Relaxed structures: MnCl2Br2

One point defect at a time was put into MnCl2Br2: Cl vacancy; Mn vacancy; H interstitial. The perfect cell has 30 atoms. Its lattice was held, and the atoms relaxed.

MnCl2Br2 (P-1), spin-polarized, relaxed in rVV10:
{"group": "P-1", "cell": {"a": 5.955, "b": 6.879, "c": 6.879, "alpha": 63.51, "beta": 89.38, "gamma": 89.38}, "sites": [["Br", "2i", 0.1056, 0.2332, 0.5171], ["Br", "2i", 0.3942, 0.4829, 0.7671], ["Cl", "2i", 0.0723, 0.7794, 0.999], ["Cl", "2i", 0.4278, 0.0009, 0.2207], ["Mn", "2i", 0.25, 0.1371, 0.8629]]}

A neutral Cl vacancy in MnCl2Br2 (P-1), 30-atom cell, spin-polarized, relaxed in rVV10:
29
Lattice="-5.8378 -3.6204 5.8912 5.8602 -3.6204 6.018 0.0112 7.2407 5.9546" pbc="T T T"
Mn -0.157 0.897 1.612
Cl 1.17 -0.852 2.569
Cl -1.449 0.716 3.569
Mn -0.057 -1.007 4.531
Br 1.456 -2.587 5.364
Cl 1.301 0.817 5.519
Cl -1.227 -0.777 6.485
Br 4.361 -1.075 6.633
Br -1.4 2.644 6.582
Mn 0.063 1.047 7.458
Br -4.187 -1.255 7.769
Br 1.537 2.646 8.313
Br 1.476 -4.633 8.4
Cl 1.347 -0.752 8.553
Br 4.489 0.79 9.429
Cl -1.237 0.881 9.36
Br -1.463 -2.508 9.568
Br -1.542 4.61 9.696
Mn 0.024 -0.929 10.434
Br -4.254 1.248 11.219
Br 1.417 -2.554 11.354
Cl 1.341 0.868 11.508
Cl 4.614 2.781 12.246
Cl -1.283 -0.707 12.333
Br -1.432 2.648 12.603
Mn 0.053 1.027 13.407
Cl 1.362 -0.761 14.432
Cl -1.223 0.745 15.34
Mn -0.052 -1.143 16.198

A neutral Mn vacancy in MnCl2Br2 (P-1), 30-atom cell, spin-polarized, relaxed in rVV10:
29
Lattice="-5.8378 -3.6204 5.8912 5.8602 -3.6204 6.018 0.0112 7.2407 5.9546" pbc="T T T"
Mn 0.032 1.016 1.543
Cl 1.294 -0.824 2.607
Cl -1.221 0.823 3.485
Mn -0.028 -1.003 4.465
Br 1.44 -2.76 5.237
Cl -4.592 -2.625 5.468
Cl 1.413 0.671 5.545
Cl -1.25 -0.77 6.387
Br -1.222 2.613 6.667
Br 4.408 -0.981 6.811
Mn 0.175 0.927 7.485
Br -0.07 -3.679 7.569
Br -4.244 -1.083 8.319
Br 1.725 2.456 8.335
Cl 1.455 -0.858 8.542
Cl -1.152 0.658 9.334
Br -1.561 4.728 9.539
Br -1.217 -2.956 9.629
Br 4.771 0.978 9.744
Mn 0.275 -0.934 10.558
Br -4.223 1.101 11.323
Br 1.714 -2.564 11.407
Cl 1.318 0.73 11.494
Cl -1.328 -1.186 12.057
Br -2.231 2.2 12.268
Cl 4.648 2.904 12.458
Cl 1.475 -0.575 14.621
Cl -1.383 0.685 15.381
Mn 0.059 -0.687 16.282

A neutral H interstitial in MnCl2Br2 (P-1), 30-atom cell, spin-polarized, relaxed in rVV10:
31
Lattice="-5.8378 -3.6204 5.8912 5.8602 -3.6204 6.018 0.0112 7.2407 5.9546" pbc="T T T"
Mn 0.007 1.071 1.508
Cl 1.332 -0.701 2.623
Cl -1.272 0.914 3.431
Mn -0.013 -0.884 4.474
Br 1.404 -2.555 5.411
Cl -4.546 -2.777 5.505
Cl 1.302 0.848 5.588
H -0.387 -3.637 6.168
Cl -1.325 -0.717 6.372
Br 4.408 -0.954 6.647
Br -1.449 2.638 6.651
Mn 0.005 1.022 7.5
Br 1.495 -4.642 8.311
Br -4.353 -0.956 8.264
Br 1.503 2.576 8.398
Cl 1.293 -0.807 8.516
Cl -1.276 0.801 9.4
Br -1.427 4.783 9.475
Br -1.453 -2.571 9.6
Br 4.461 1.016 9.699
Mn 0.047 -0.987 10.442
Br 1.503 -2.589 11.309
Cl 1.377 0.781 11.479
Br -4.408 0.995 11.483
Cl -1.223 -0.777 12.384
Br -1.596 2.805 12.408
Cl 4.573 2.917 12.447
Mn 0.146 0.869 13.435
Cl 1.498 -0.964 14.679
Cl -1.203 0.761 15.328
Mn 0.094 -1.009 16.466
